Relaxed structures from a DFT study of the bcc Mo(110) / 3 atomic planes of O-terminated monoclinic MoO2(010) / bcc Mo(110) junction

They can include metastable forms and reference structures, such as a clean host or a free molecule. Learned potentials proposed many of the starting structures, and made any amorphous part.

The stack (Mo126O12), relaxed in r2SCAN under constraints:
138
Lattice="5.497 0 0 -2.8518 15.0243 0 0 0 36" pbc="T T F"
Mo 1.824 1.252 6.5
Mo 4.572 1.252 6.5
Mo -0.026 3.756 6.5
Mo 2.723 3.756 6.5
Mo 0.873 6.26 6.5
Mo 3.622 6.26 6.5
Mo -0.976 8.764 6.5
Mo 1.772 8.764 6.5
Mo -0.077 11.268 6.5
Mo 2.671 11.268 6.5
Mo -1.927 13.772 6.5
Mo 0.822 13.772 6.5
Mo 0 0 8.747
Mo 2.749 0 8.747
Mo 0.899 2.504 8.747
Mo 3.647 2.504 8.747
Mo -0.951 5.008 8.747
Mo 1.798 5.008 8.747
Mo -0.052 7.512 8.747
Mo 2.697 7.512 8.747
Mo -1.901 10.016 8.747
Mo 0.847 10.016 8.747
Mo -1.002 12.52 8.747
Mo 1.746 12.52 8.747
Mo 1.827 1.255 10.993
Mo 4.57 1.257 10.996
Mo -0.026 3.754 10.999
Mo 2.724 3.756 10.99
Mo 0.876 6.258 10.999
Mo 3.624 6.254 10.985
Mo -0.981 8.754 10.977
Mo 1.771 8.762 10.984
Mo -0.082 11.268 10.983
Mo 2.675 11.272 10.985
Mo -1.925 13.777 10.989
Mo 0.823 13.781 10.987
Mo 0.909 2.476 13.244
Mo 1.811 4.971 13.24
Mo 4.539 4.995 13.245
Mo -0.064 7.496 13.234
Mo 2.703 7.493 13.25
Mo 0.812 9.995 13.206
Mo 3.589 9.991 13.211
Mo -0.984 12.519 13.237
Mo 1.728 12.508 13.214
Mo -2.839 14.989 13.243
Mo 3.648 2.49 13.259
Mo -0.116 15.018 13.257
Mo 2.628 11.277 15.321
Mo -0.015 3.792 15.449
Mo 1.747 8.792 15.406
Mo 4.573 1.273 15.454
Mo 0.894 6.299 15.452
Mo -0.242 11.171 15.505
Mo 0.818 13.781 15.458
Mo 1.718 1.129 15.587
Mo 2.637 3.639 15.6
Mo 3.526 6.141 15.584
Mo -1.052 8.658 15.607
Mo -2.02 13.634 15.611
O 3.303 0.358 16.769
O 4.237 2.868 16.772
O -0.379 5.395 16.764
O 0.543 7.895 16.773
O 1.424 10.569 16.825
O -0.387 12.807 16.816
Mo 3.239 9.844 17.634
Mo 2.399 7.518 17.734
Mo 0.554 2.456 17.768
Mo 1.38 4.861 17.801
Mo 2.18 14.824 17.835
Mo 1.34 12.497 17.936
O 3.155 11.773 18.744
O 2.313 1.922 18.806
O 3.194 4.45 18.798
O 4.128 6.96 18.8
O -0.531 9.535 18.754
O -1.461 14.447 18.797
Mo 3.905 1.177 19.985
Mo 4.794 3.678 19.97
Mo 0.216 6.188 19.982
Mo 1.103 8.708 19.958
Mo 0.134 13.684 19.963
Mo 1.04 1.019 20.118
Mo 1.949 3.526 20.12
Mo 2.858 6.044 20.116
Mo 3.761 8.561 20.111
Mo -0.676 11.171 20.065
Mo 1.951 11.065 20.249
Mo 2.832 13.55 20.163
Mo 0.123 2.347 22.33
Mo 2.893 2.323 22.325
Mo 1.025 4.842 22.326
Mo 3.783 4.827 22.311
Mo -0.802 7.324 22.312
Mo 1.922 7.353 22.327
Mo 0.066 9.823 22.333
Mo -0.854 14.846 22.336
Mo 1.877 14.849 22.32
Mo 2.851 9.834 22.356
Mo -1.73 12.347 22.363
Mo 0.991 12.351 22.359
Mo 1.058 1.06 24.571
Mo 3.807 1.063 24.584
Mo 1.96 3.564 24.571
Mo 4.707 3.561 24.579
Mo 0.107 6.063 24.576
Mo 2.861 6.061 24.574
Mo 1.007 8.565 24.581
Mo 3.756 8.561 24.583
Mo -0.835 11.074 24.587
Mo 1.904 11.07 24.585
Mo 0.063 13.588 24.592
Mo 2.808 13.58 24.586
Mo 0.136 2.309 26.823
Mo 2.885 2.309 26.823
Mo 1.035 4.814 26.823
Mo 3.783 4.814 26.823
Mo -0.815 7.318 26.823
Mo 1.934 7.318 26.823
Mo 0.084 9.822 26.823
Mo 2.833 9.822 26.823
Mo -1.765 12.326 26.823
Mo 0.983 12.326 26.823
Mo -0.866 14.83 26.823
Mo 1.882 14.83 26.823
Mo 1.061 1.057 29.07
Mo 3.809 1.057 29.07
Mo 1.96 3.561 29.07
Mo 4.708 3.561 29.07
Mo 0.11 6.066 29.07
Mo 2.859 6.066 29.07
Mo 1.009 8.57 29.07
Mo 3.758 8.57 29.07
Mo -0.84 11.074 29.07
Mo 1.908 11.074 29.07
Mo 0.059 13.578 29.07
Mo 2.807 13.578 29.07

The stack (Mo126O12), relaxed in r2SCAN under constraints:
138
Lattice="5.497 0 0 -2.8518 15.0243 0 0 0 36" pbc="T T F"
Mo 1.824 1.252 6.5
Mo 4.572 1.252 6.5
Mo -0.026 3.756 6.5
Mo 2.723 3.756 6.5
Mo 0.873 6.26 6.5
Mo 3.622 6.26 6.5
Mo -0.976 8.764 6.5
Mo 1.772 8.764 6.5
Mo -0.077 11.268 6.5
Mo 2.671 11.268 6.5
Mo -1.927 13.772 6.5
Mo 0.822 13.772 6.5
Mo 0 0 8.747
Mo 2.749 0 8.747
Mo 0.899 2.504 8.747
Mo 3.647 2.504 8.747
Mo -0.951 5.008 8.747
Mo 1.798 5.008 8.747
Mo -0.052 7.512 8.747
Mo 2.697 7.512 8.747
Mo -1.901 10.016 8.747
Mo 0.847 10.016 8.747
Mo -1.002 12.52 8.747
Mo 1.746 12.52 8.747
Mo 1.812 1.258 11.001
Mo 4.566 1.258 10.989
Mo -0.029 3.756 10.993
Mo 2.721 3.755 11.002
Mo 0.882 6.252 10.98
Mo 3.634 6.264 10.999
Mo -0.97 8.767 10.982
Mo 1.773 8.761 10.977
Mo -0.076 11.28 10.983
Mo 2.672 11.271 10.982
Mo -1.947 13.775 10.996
Mo 0.809 13.776 10.992
Mo -0.924 4.975 13.25
Mo 1.803 4.992 13.239
Mo -0.009 7.503 13.235
Mo 2.712 7.493 13.226
Mo -1.899 10.013 13.191
Mo 0.868 10.026 13.199
Mo -1.043 12.499 13.235
Mo -0.134 15.001 13.231
Mo 2.611 15.016 13.25
Mo 0.89 2.485 13.264
Mo 3.654 2.475 13.254
Mo 1.707 12.513 13.251
Mo -0.868 8.829 15.332
Mo 3.681 6.284 15.423
Mo 1.792 1.271 15.486
Mo 2.716 3.778 15.459
Mo 1.867 8.711 15.518
Mo 2.515 11.271 15.464
Mo 0.627 13.718 15.523
Mo -2.02 13.808 15.458
Mo 4.429 1.14 15.58
Mo -0.118 3.628 15.65
Mo 0.841 6.153 15.573
Mo -0.242 11.229 15.551
O 3.476 7.932 16.724
O 0.508 0.357 16.792
O 1.476 2.852 16.81
O 2.407 5.399 16.766
O 2.082 12.919 16.756
Mo -0.142 7.638 17.559
Mo 4.106 4.726 17.74
Mo 1.015 9.861 17.662
Mo 3.287 2.411 17.795
O -0.448 11.114 17.822
Mo -1.889 12.405 17.93
Mo -0.745 14.657 17.95
O 4.965 1.795 18.872
O 0.342 4.346 18.883
O 4.133 6.612 18.883
O 1.32 6.839 18.906
O 2.483 9.287 18.891
O 1.103 14.306 18.871
Mo 1.035 1.032 20.062
Mo 1.977 3.547 20.061
Mo -1.539 8.487 20.13
Mo -0.713 10.986 20.06
Mo 2.691 13.512 20.068
Mo 3.677 0.896 20.187
Mo 4.611 3.389 20.203
Mo 1.056 8.448 20.182
Mo 2.056 10.935 20.17
Mo 0.11 5.917 20.272
Mo 2.778 5.971 20.26
Mo -0.076 13.405 20.265
Mo 0.063 2.164 22.402
Mo 2.783 2.19 22.408
Mo -0.865 7.201 22.449
Mo 1.898 7.193 22.434
Mo 0.071 9.713 22.41
Mo 2.815 9.704 22.387
Mo -1.831 12.187 22.422
Mo 0.931 12.205 22.422
Mo -0.966 14.692 22.391
Mo 1.811 14.706 22.41
Mo 0.95 4.657 22.452
Mo 3.713 4.677 22.451
Mo 0.983 0.914 24.671
Mo 3.731 0.904 24.65
Mo 1.883 3.406 24.677
Mo 4.629 3.408 24.67
Mo 0.053 5.922 24.673
Mo 2.791 5.916 24.68
Mo 0.956 8.438 24.669
Mo 3.701 8.432 24.668
Mo -0.905 10.934 24.661
Mo 1.849 10.937 24.665
Mo -0.01 13.431 24.658
Mo 2.743 13.439 24.666
Mo 0.068 2.166 26.91
Mo 2.816 2.166 26.91
Mo 0.967 4.67 26.91
Mo 3.715 4.67 26.91
Mo -0.883 7.174 26.91
Mo 1.866 7.174 26.91
Mo 0.016 9.678 26.91
Mo 2.765 9.678 26.91
Mo -1.833 12.182 26.91
Mo 0.915 12.182 26.91
Mo -0.934 14.686 26.91
Mo 1.814 14.686 26.91
Mo 0.993 0.914 29.157
Mo 3.741 0.914 29.157
Mo 1.892 3.418 29.157
Mo 4.64 3.418 29.157
Mo 0.042 5.922 29.157
Mo 2.791 5.922 29.157
Mo 0.941 8.426 29.157
Mo 3.69 8.426 29.157
Mo -0.909 10.93 29.157
Mo 1.84 10.93 29.157
Mo -0.01 13.434 29.157
Mo 2.739 13.434 29.157

The stack (Mo126O12), relaxed in r2SCAN under constraints:
138
Lattice="5.497 0 0 -2.8518 15.0243 0 0 0 36" pbc="T T F"
Mo 1.824 1.252 6.5
Mo 4.572 1.252 6.5
Mo -0.026 3.756 6.5
Mo 2.723 3.756 6.5
Mo 0.873 6.26 6.5
Mo 3.622 6.26 6.5
Mo -0.976 8.764 6.5
Mo 1.772 8.764 6.5
Mo -0.077 11.268 6.5
Mo 2.671 11.268 6.5
Mo -1.927 13.772 6.5
Mo 0.822 13.772 6.5
Mo 0 0 8.747
Mo 2.749 0 8.747
Mo 0.899 2.504 8.747
Mo 3.647 2.504 8.747
Mo -0.951 5.008 8.747
Mo 1.798 5.008 8.747
Mo -0.052 7.512 8.747
Mo 2.697 7.512 8.747
Mo -1.901 10.016 8.747
Mo 0.847 10.016 8.747
Mo -1.002 12.52 8.747
Mo 1.746 12.52 8.747
Mo 1.813 1.254 10.998
Mo 4.569 1.252 10.999
Mo -0.038 3.752 11.005
Mo 2.708 3.762 10.99
Mo 0.868 6.258 10.994
Mo 3.621 6.258 11
Mo -0.97 8.766 10.988
Mo 1.775 8.759 10.985
Mo -0.06 11.269 10.97
Mo 2.688 11.273 10.976
Mo -1.92 13.771 10.987
Mo 0.822 13.778 10.985
Mo 3.614 2.481 13.241
Mo 2.7 7.506 13.228
Mo -1.866 10.034 13.208
Mo 0.876 10.026 13.199
Mo -0.994 12.535 13.238
Mo 1.764 12.529 13.197
Mo -0.132 15.015 13.245
Mo 2.642 15.019 13.248
Mo 0.905 2.493 13.266
Mo 1.749 5.007 13.275
Mo 4.52 4.986 13.255
Mo -0.043 7.497 13.275
Mo 4.503 1.24 15.343
Mo 1.856 8.748 15.411
Mo 0.068 11.306 15.388
Mo -2.014 13.717 15.437
Mo -0.173 3.744 15.51
Mo 2.637 3.742 15.483
Mo 3.539 6.26 15.48
Mo -0.945 8.754 15.456
Mo 2.713 11.232 15.532
Mo 0.793 13.824 15.545
Mo 1.837 1.223 15.64
Mo 0.643 6.205 15.654
O 3.231 7.862 16.643
O 0.525 8.01 16.749
O 0.204 1.971 16.943
O 2.218 5.327 16.9
O -1.095 10.478 16.904
O -0.75 14.402 16.898
Mo 0.851 10.127 17.615
Mo 1.199 3.653 17.83
Mo -1.106 12.403 17.757
Mo 1.766 12.566 17.763
Mo 3.938 2.4 17.873
Mo 4.03 4.826 17.894
O 2.124 1.956 18.665
O 2.416 9.329 18.836
O 1.662 14.325 18.91
O -1.195 6.663 18.979
O 1.564 6.783 19.077
O -0.183 9.202 19.065
Mo 2.365 10.967 20.033
Mo 0.251 5.806 20.194
Mo -1.544 8.381 20.217
Mo -0.43 10.913 20.195
Mo -2.301 13.432 20.152
Mo 0.326 13.384 20.222
Mo 4.234 0.825 20.291
Mo 1.375 0.899 20.316
Mo -0.525 3.362 20.267
Mo 2.252 3.37 20.263
Mo 2.951 5.867 20.29
Mo 1.306 8.389 20.292
Mo 3.086 9.641 22.432
Mo -1.499 12.138 22.449
Mo 1.273 12.142 22.42
Mo 0.416 2.097 22.491
Mo 3.152 2.11 22.505
Mo 1.25 4.603 22.521
Mo 4.02 4.598 22.514
Mo -0.601 7.115 22.46
Mo 2.142 7.102 22.51
Mo 0.337 9.635 22.461
Mo -0.588 14.63 22.464
Mo 2.152 14.62 22.493
Mo 1.308 0.847 24.73
Mo 4.062 0.844 24.722
Mo 2.191 3.346 24.736
Mo -0.562 3.355 24.745
Mo 0.338 5.856 24.743
Mo 3.089 5.862 24.745
Mo -1.507 8.366 24.715
Mo 1.243 8.368 24.718
Mo -0.591 10.869 24.711
Mo 2.155 10.865 24.711
Mo -2.434 13.366 24.713
Mo 0.309 13.362 24.72
Mo 0.376 2.101 26.969
Mo 3.124 2.101 26.969
Mo 1.275 4.605 26.969
Mo 4.023 4.605 26.969
Mo -0.575 7.109 26.969
Mo 2.174 7.109 26.969
Mo 0.324 9.613 26.969
Mo 3.073 9.613 26.969
Mo -1.525 12.117 26.969
Mo 1.223 12.117 26.969
Mo -0.626 14.621 26.969
Mo 2.122 14.621 26.969
Mo 1.301 0.849 29.216
Mo 4.049 0.849 29.216
Mo -0.549 3.353 29.216
Mo 2.2 3.353 29.216
Mo 0.35 5.857 29.216
Mo 3.099 5.857 29.216
Mo -1.499 8.361 29.216
Mo 1.249 8.361 29.216
Mo -0.6 10.865 29.216
Mo 2.148 10.865 29.216
Mo -2.45 13.369 29.216
Mo 0.299 13.369 29.216

The stack (Mo126O12), relaxed in r2SCAN under constraints:
138
Lattice="5.497 0 0 -2.8518 15.0243 0 0 0 36" pbc="T T F"
Mo 1.824 1.252 6.5
Mo 4.572 1.252 6.5
Mo -0.026 3.756 6.5
Mo 2.723 3.756 6.5
Mo 0.873 6.26 6.5
Mo 3.622 6.26 6.5
Mo -0.976 8.764 6.5
Mo 1.772 8.764 6.5
Mo -0.077 11.268 6.5
Mo 2.671 11.268 6.5
Mo -1.927 13.772 6.5
Mo 0.822 13.772 6.5
Mo 0 0 8.747
Mo 2.749 0 8.747
Mo 0.899 2.504 8.747
Mo 3.647 2.504 8.747
Mo -0.951 5.008 8.747
Mo 1.798 5.008 8.747
Mo -0.052 7.512 8.747
Mo 2.697 7.512 8.747
Mo -1.901 10.016 8.747
Mo 0.847 10.016 8.747
Mo -1.002 12.52 8.747
Mo 1.746 12.52 8.747
Mo 1.819 1.25 10.998
Mo 4.561 1.252 10.999
Mo -0.029 3.751 10.997
Mo 2.721 3.755 10.989
Mo 0.874 6.257 10.996
Mo 3.624 6.253 10.981
Mo -0.974 8.756 10.977
Mo 1.774 8.764 10.978
Mo -0.078 11.271 10.983
Mo 2.681 11.275 10.988
Mo -1.927 13.779 10.998
Mo 0.821 13.779 10.995
Mo 0.88 2.478 13.239
Mo 3.631 2.499 13.249
Mo 1.81 4.97 13.238
Mo 4.539 4.994 13.248
Mo -0.047 7.494 13.218
Mo 2.712 7.489 13.237
Mo 0.826 9.998 13.208
Mo 3.6 9.987 13.195
Mo 1.738 12.506 13.225
Mo -0.98 12.528 13.259
Mo -0.129 15.022 13.27
Mo 2.648 14.987 13.259
Mo 2.699 11.27 15.328
Mo 1.778 8.789 15.396
Mo 4.501 1.311 15.459
Mo -0.037 3.801 15.459
Mo 0.921 6.285 15.456
Mo -0.211 11.168 15.496
Mo 0.851 13.777 15.473
Mo 1.647 1.173 15.561
Mo 2.604 3.657 15.598
Mo 3.547 6.135 15.583
Mo -0.998 8.619 15.559
Mo -2.066 13.66 15.694
O 3.128 0.383 16.75
O 4.185 2.92 16.779
O -0.355 5.39 16.766
O 0.579 7.886 16.758
O 1.508 10.546 16.835
O -0.133 12.681 16.862
Mo 3.321 9.739 17.58
Mo 2.423 7.444 17.742
Mo 1.431 4.911 17.804
Mo 4.776 0.123 17.883
Mo 0.467 2.398 17.858
Mo 1.633 12.45 17.925
O -2.279 13.708 17.937
O -2.171 11.449 18.665
O 2.296 1.962 18.836
O 3.236 4.467 18.81
O -1.302 6.952 18.804
O -0.423 9.502 18.762
Mo 3.859 1.195 20.04
Mo -0.658 3.739 19.995
Mo 0.282 6.202 19.977
Mo 1.206 8.742 19.977
Mo -0.561 11.187 20.037
Mo 1.992 3.579 20.143
Mo 2.925 6.063 20.129
Mo 3.865 8.554 20.119
Mo -2.458 13.688 20.09
Mo 0.296 13.65 20.092
Mo 1.074 1.077 20.198
Mo 2.109 11.067 20.23
Mo 0.199 2.369 22.332
Mo 1.103 4.889 22.342
Mo 3.868 4.871 22.339
Mo -0.709 7.365 22.319
Mo 2.008 7.393 22.338
Mo 0.173 9.873 22.333
Mo -1.628 12.395 22.34
Mo 1.111 12.402 22.328
Mo 2.975 2.378 22.361
Mo 2.965 9.877 22.361
Mo -0.749 14.893 22.364
Mo 1.98 14.886 22.371
Mo 1.156 1.109 24.593
Mo 3.91 1.114 24.597
Mo 2.043 3.608 24.581
Mo 4.797 3.618 24.603
Mo 0.2 6.115 24.592
Mo 2.953 6.115 24.585
Mo 1.104 8.614 24.59
Mo 3.854 8.611 24.589
Mo -0.724 11.13 24.581
Mo 2.01 11.12 24.586
Mo 0.158 13.631 24.597
Mo 2.903 13.626 24.592
Mo 0.231 2.361 26.834
Mo 2.98 2.361 26.834
Mo 1.13 4.865 26.834
Mo 3.879 4.865 26.834
Mo -0.72 7.37 26.834
Mo 2.029 7.37 26.834
Mo 0.179 9.874 26.834
Mo 2.928 9.874 26.834
Mo -1.67 12.378 26.834
Mo 1.078 12.378 26.834
Mo -0.771 14.882 26.834
Mo 1.977 14.882 26.834
Mo 1.156 1.109 29.081
Mo 3.904 1.109 29.081
Mo 2.055 3.613 29.081
Mo 4.803 3.613 29.081
Mo 0.205 6.117 29.081
Mo 2.954 6.117 29.081
Mo 1.104 8.622 29.081
Mo 3.853 8.622 29.081
Mo -0.745 11.126 29.081
Mo 2.003 11.126 29.081
Mo 0.154 13.63 29.081
Mo 2.902 13.63 29.081

The stack (Mo125O12), relaxed in r2SCAN under constraints:
137
Lattice="5.497 0 0 -2.8518 15.0243 0 0 0 36" pbc="T T F"
Mo 1.824 1.252 6.5
Mo 4.572 1.252 6.5
Mo -0.026 3.756 6.5
Mo 2.723 3.756 6.5
Mo 0.873 6.26 6.5
Mo 3.622 6.26 6.5
Mo -0.976 8.764 6.5
Mo 1.772 8.764 6.5
Mo -0.077 11.268 6.5
Mo 2.671 11.268 6.5
Mo -1.927 13.772 6.5
Mo 0.822 13.772 6.5
Mo 0 0 8.747
Mo 2.749 0 8.747
Mo 0.899 2.504 8.747
Mo 3.647 2.504 8.747
Mo -0.951 5.008 8.747
Mo 1.798 5.008 8.747
Mo -0.052 7.512 8.747
Mo 2.697 7.512 8.747
Mo -1.901 10.016 8.747
Mo 0.847 10.016 8.747
Mo -1.002 12.52 8.747
Mo 1.746 12.52 8.747
Mo 1.831 1.257 10.995
Mo 4.577 1.251 10.988
Mo -0.023 3.759 10.987
Mo 2.728 3.759 10.997
Mo 0.875 6.259 10.99
Mo 3.634 6.271 11.01
Mo -0.977 8.76 10.977
Mo 1.765 8.75 10.986
Mo -0.075 11.263 10.985
Mo 2.664 11.267 10.975
Mo -1.933 13.765 10.989
Mo 0.816 13.77 10.985
Mo 2.747 0.007 13.225
Mo 5.486 0.02 13.226
Mo 0.897 2.544 13.242
Mo -0.927 5.026 13.237
Mo 1.815 5.058 13.234
Mo 0.836 9.999 13.242
Mo 3.58 10.015 13.179
Mo -1.001 12.526 13.222
Mo 1.718 12.523 13.233
Mo 3.673 2.523 13.254
Mo -0.026 7.549 13.269
Mo 2.694 7.553 13.254
Mo 1.825 1.21 15.423
Mo 2.76 3.73 15.432
Mo 3.693 6.262 15.405
Mo -0.97 8.916 15.437
Mo 2.643 11.152 15.354
Mo -1.958 13.677 15.425
Mo 0.913 13.869 15.546
Mo 4.675 1.342 15.572
Mo 0.136 3.944 15.575
Mo 1.021 6.406 15.571
Mo -0.028 11.33 15.563
O 2.881 9.43 16.632
O 3.087 2.128 16.737
O 4.02 4.665 16.745
O -0.567 7.286 16.712
O -1.629 12.071 16.731
O -0.68 14.604 16.727
Mo 1.242 10.157 17.515
Mo 1.264 2.546 17.722
Mo 2.046 12.48 17.69
Mo 0.429 0.128 17.751
Mo 2.296 5.239 17.775
Mo 3.163 7.565 17.848
O 1.31 8.247 18.646
O 4.111 0.541 18.744
O -0.5 3.075 18.748
O 0.428 5.585 18.725
O -0.5 10.462 18.675
O 0.319 13.054 18.744
Mo 2.515 1.316 19.914
Mo 3.404 3.827 19.917
Mo -1.165 6.347 19.887
Mo -2.124 11.3 19.888
Mo -1.252 13.828 19.925
Mo 0.775 3.986 20.049
Mo -0.345 8.839 19.983
Mo 0.705 11.434 20.028
Mo -0.139 1.469 20.06
Mo 1.634 6.477 20.092
Mo 1.599 13.966 20.054
Mo 2.516 8.955 20.163
Mo 3.526 0.167 22.246
Mo 2.59 5.174 22.249
Mo -0.236 12.694 22.244
Mo 0.786 0.153 22.262
Mo 1.693 2.651 22.262
Mo 4.419 2.675 22.258
Mo -0.18 5.177 22.268
Mo 0.7 7.673 22.293
Mo 3.475 7.672 22.285
Mo -1.102 10.194 22.257
Mo 1.611 10.183 22.281
Mo 2.535 12.662 22.257
Mo -0.144 1.431 24.503
Mo 2.606 1.434 24.511
Mo 0.759 3.937 24.501
Mo 3.507 3.933 24.515
Mo -1.097 6.432 24.523
Mo 1.655 6.441 24.516
Mo -0.199 8.945 24.516
Mo 2.559 8.949 24.515
Mo -2.043 11.453 24.511
Mo 0.704 11.456 24.512
Mo -1.143 13.955 24.507
Mo 1.599 13.957 24.505
Mo 0.781 0.182 26.753
Mo 3.53 0.182 26.753
Mo 1.68 2.686 26.753
Mo 4.429 2.686 26.753
Mo -0.169 5.19 26.753
Mo 2.579 5.19 26.753
Mo 0.73 7.694 26.753
Mo 3.478 7.694 26.753
Mo -1.12 10.198 26.753
Mo 1.629 10.198 26.753
Mo -0.221 12.702 26.753
Mo 2.528 12.702 26.753
Mo -0.143 1.434 29
Mo 2.605 1.434 29
Mo 0.756 3.938 29
Mo 3.504 3.938 29
Mo -1.094 6.442 29
Mo 1.655 6.442 29
Mo -0.195 8.946 29
Mo 2.554 8.946 29
Mo -2.044 11.45 29
Mo 0.704 11.45 29
Mo -1.146 13.954 29
Mo 1.603 13.954 29

The stack (Mo125O12), relaxed in r2SCAN under constraints:
137
Lattice="5.497 0 0 -2.8518 15.0243 0 0 0 36" pbc="T T F"
Mo 1.824 1.252 6.5
Mo 4.572 1.252 6.5
Mo -0.026 3.756 6.5
Mo 2.723 3.756 6.5
Mo 0.873 6.26 6.5
Mo 3.622 6.26 6.5
Mo -0.976 8.764 6.5
Mo 1.772 8.764 6.5
Mo -0.077 11.268 6.5
Mo 2.671 11.268 6.5
Mo -1.927 13.772 6.5
Mo 0.822 13.772 6.5
Mo 0 0 8.747
Mo 2.749 0 8.747
Mo 0.899 2.504 8.747
Mo 3.647 2.504 8.747
Mo -0.951 5.008 8.747
Mo 1.798 5.008 8.747
Mo -0.052 7.512 8.747
Mo 2.697 7.512 8.747
Mo -1.901 10.016 8.747
Mo 0.847 10.016 8.747
Mo -1.002 12.52 8.747
Mo 1.746 12.52 8.747
Mo 1.821 1.255 10.993
Mo 4.567 1.253 10.995
Mo -0.026 3.763 10.992
Mo 2.724 3.76 10.984
Mo 0.882 6.266 10.992
Mo 3.619 6.268 10.997
Mo -0.976 8.764 10.972
Mo 1.777 8.767 10.979
Mo -0.084 11.259 11
Mo 2.669 11.269 10.99
Mo -1.927 13.772 10.988
Mo 0.818 13.775 10.991
Mo 0.909 2.493 13.234
Mo 3.648 2.501 13.245
Mo 1.823 4.99 13.228
Mo 4.537 5.005 13.223
Mo -0.033 7.509 13.204
Mo 0.816 9.971 13.245
Mo 3.59 9.977 13.211
Mo -1.006 12.509 13.236
Mo 1.71 12.495 13.211
Mo 2.643 14.981 13.246
Mo 2.722 7.54 13.262
Mo -0.135 15.013 13.256
Mo 2.569 11.214 15.316
Mo 4.571 1.289 15.436
Mo -0.013 3.849 15.42
Mo 0.947 6.357 15.361
Mo 0.784 13.796 15.442
Mo 3.564 6.195 15.521
Mo -0.231 11.156 15.477
Mo 1.709 1.168 15.563
Mo 2.633 3.654 15.574
Mo -2.063 13.574 15.583
Mo -0.959 8.673 15.65
O 0.677 8.039 16.566
O 3.279 0.389 16.74
O 4.233 2.915 16.742
O -0.344 5.482 16.719
O -0.415 12.817 16.799
O 1.41 10.681 16.865
Mo 2.375 7.628 17.543
Mo 3.238 9.861 17.532
Mo 0.541 2.514 17.74
Mo 1.365 4.912 17.743
Mo 2.17 14.874 17.801
Mo 1.316 12.536 17.909
O 3.182 4.515 18.738
O 4.107 7.029 18.735
O -0.559 9.594 18.723
O 3.132 11.836 18.731
O 2.302 1.976 18.765
O -1.476 14.504 18.757
Mo 3.888 1.23 19.94
Mo 4.771 3.744 19.915
Mo 0.184 6.247 19.928
Mo 1.081 8.767 19.92
Mo 0.116 13.748 19.931
Mo 2.827 6.121 20.033
Mo -0.708 11.224 20.027
Mo 1.025 1.077 20.077
Mo 1.936 3.591 20.067
Mo 3.722 8.614 20.056
Mo 2.814 13.598 20.116
Mo 1.921 11.12 20.219
Mo 0.103 2.407 22.28
Mo 2.872 2.384 22.276
Mo 1.004 4.903 22.268
Mo 3.759 4.889 22.251
Mo -0.833 7.38 22.252
Mo 1.894 7.41 22.271
Mo 0.038 9.875 22.288
Mo 2.827 9.89 22.313
Mo -1.753 12.403 22.323
Mo 0.967 12.407 22.315
Mo -0.876 14.903 22.291
Mo 1.855 14.91 22.28
Mo 1.036 1.119 24.524
Mo 3.784 1.122 24.535
Mo 1.938 3.623 24.52
Mo 4.685 3.62 24.529
Mo 0.082 6.12 24.525
Mo 2.838 6.118 24.521
Mo 0.98 8.619 24.531
Mo 3.731 8.616 24.535
Mo -0.86 11.132 24.542
Mo 1.879 11.125 24.538
Mo 0.038 13.646 24.547
Mo 2.784 13.637 24.54
Mo 0.112 2.367 26.775
Mo 2.861 2.367 26.775
Mo 1.011 4.871 26.775
Mo 3.759 4.871 26.775
Mo -0.839 7.375 26.775
Mo 1.91 7.375 26.775
Mo 0.06 9.879 26.775
Mo 2.809 9.879 26.775
Mo -1.789 12.383 26.775
Mo 0.959 12.383 26.775
Mo -0.89 14.887 26.775
Mo 1.858 14.887 26.775
Mo 1.037 1.115 29.021
Mo 3.785 1.115 29.021
Mo 1.936 3.619 29.021
Mo 4.684 3.619 29.021
Mo 0.086 6.123 29.021
Mo 2.835 6.123 29.021
Mo 0.985 8.627 29.021
Mo 3.734 8.627 29.021
Mo -0.864 11.131 29.021
Mo 1.884 11.131 29.021
Mo 0.035 13.635 29.021
Mo 2.783 13.635 29.021
